Relaxed structures: Pm-3n V3Si(100) on I41md TaAs(001)

1 cell of V3Si(100) on 2 of TaAs(001), with [001] along [1-10]; the film is strained by +4.0% and +4.0% in the plane and −3.0% along its normal. The learned potential PET-MAD placed the film on the substrate, for up to three pairs of terminations. DFT then relaxed up to 6 Å on each side of the interface, with the rest of the substrate held and the rest of the film rigid, and the same atoms of each slab alone.

The interface (8 As, 5 Si, 8 Ta and 15 V atoms), relaxed in r2SCAN+rVV10:
36
Lattice="3.4374 3.4374 0 -3.4374 3.4374 0 0 0 34.56" pbc="T T F"
As 0.003 1.709 6.672
As 0.003 5.146 6.672
Ta -1.712 3.426 7.63
Ta 1.725 3.426 7.63
As -3.433 3.435 9.635
As 0.004 3.435 9.635
Ta -1.715 1.717 10.617
Ta -1.715 5.155 10.617
As -1.71 3.443 12.566
As 1.721 3.43 12.565
Ta -0.004 1.715 13.525
Ta 0.015 5.159 13.525
As -1.712 5.16 15.443
As -1.712 1.723 15.513
Ta -3.43 3.442 16.425
Ta 0.007 3.443 16.506
V 1.724 1.724 17.962
V -0.824 0.838 18.979
V -2.597 2.613 18.979
Si 0.008 3.445 19.107
V -1.71 5.163 20.154
V -0.871 2.566 21.289
Si -3.429 3.444 21.29
V 0.886 4.321 21.291
V 1.726 1.725 22.425
V -0.876 0.892 23.553
V -2.546 2.56 23.554
Si 0.009 3.445 23.553
V 1.724 1.725 24.706
Si 0.002 0.008 25.821
V -0.872 2.57 25.765
V 0.88 4.321 25.772
V 1.723 1.729 27.039
V -0.964 0.976 27.978
Si 0.001 3.44 28.013
V 0.967 5.903 27.971

The strained slab of Pm-3n V3Si(100) alone (5 Si and 15 V atoms), relaxed in r2SCAN+rVV10:
20
Lattice="3.4374 3.4374 0 -3.4374 3.4374 0 0 0 23.04" pbc="T T F"
V 1.738 1.742 6.489
Si 0.018 3.46 7.477
V -0.833 0.874 7.608
V -2.568 2.609 7.608
V 1.737 1.742 8.538
V -0.875 2.566 9.749
V 0.911 4.352 9.75
Si 0.018 0.022 9.829
V 1.736 1.74 10.948
V -0.865 0.907 12.038
V -2.536 2.575 12.038
Si 0.02 3.46 12.038
V 1.735 1.74 13.19
V -0.861 2.585 14.249
Si 0.013 0.023 14.305
V 0.891 4.336 14.256
V 1.734 1.744 15.523
V -0.953 0.991 16.462
V -2.459 2.48 16.456
Si 0.012 3.455 16.497

The interface (8 As, 5 Si, 8 Ta and 15 V atoms), relaxed in r2SCAN+rVV10:
36
Lattice="3.4374 3.4374 0 -3.4374 3.4374 0 0 0 34.56" pbc="T T F"
As 0.003 1.709 6.511
As 0.003 5.146 6.511
Ta -1.712 3.426 7.469
Ta 1.725 3.426 7.469
As -3.433 3.435 9.473
As 0.004 3.435 9.473
Ta -1.715 1.717 10.456
Ta -1.715 5.155 10.456
As -1.716 3.432 12.405
As 1.724 3.438 12.389
Ta 0.008 1.715 13.346
Ta 0 5.152 13.355
As 1.65 1.854 15.31
As 1.802 5.057 15.312
Ta -3.276 3.345 16.242
Ta -0.139 3.564 16.17
V -1.142 1.184 18.061
V 0.907 2.589 18.25
Si -0.132 5.173 18.281
V -1.852 3.49 19.047
Si -0.169 1.796 20.393
V 2.409 2.688 20.414
V 0.733 4.345 20.429
V -1.859 3.536 21.501
V 0.728 2.684 22.647
V 2.412 4.368 22.638
Si -0.146 5.245 22.663
V -1.871 3.526 23.776
Si -0.15 1.809 24.865
V 2.395 2.702 24.915
V 0.744 4.351 24.916
V -1.868 3.528 26.155
V 0.711 2.668 27.078
V 2.43 4.385 27.073
Si -0.149 5.247 27.183
V -1.87 3.53 28.155

The strained slab of Pm-3n V3Si(100) alone (5 Si and 15 V atoms), relaxed in r2SCAN+rVV10:
20
Lattice="3.4374 3.4374 0 -3.4374 3.4374 0 0 0 23.04" pbc="T T F"
Si -0.14 5.237 6.451
V 0.873 2.821 6.591
V 2.285 4.215 6.59
V -1.858 3.517 7.463
Si -0.139 1.799 8.739
V 2.444 2.653 8.747
V 0.715 4.383 8.746
V -1.858 3.518 9.828
V 0.737 2.674 10.992
V 2.423 4.361 10.992
Si -0.139 5.236 11.008
V -1.859 3.517 12.123
Si -0.138 1.8 13.212
V 2.407 2.693 13.262
V 0.756 4.342 13.263
V -1.856 3.519 14.502
V 0.723 2.659 15.425
V 2.442 4.376 15.42
Si -0.137 5.238 15.531
V -1.858 3.521 16.502
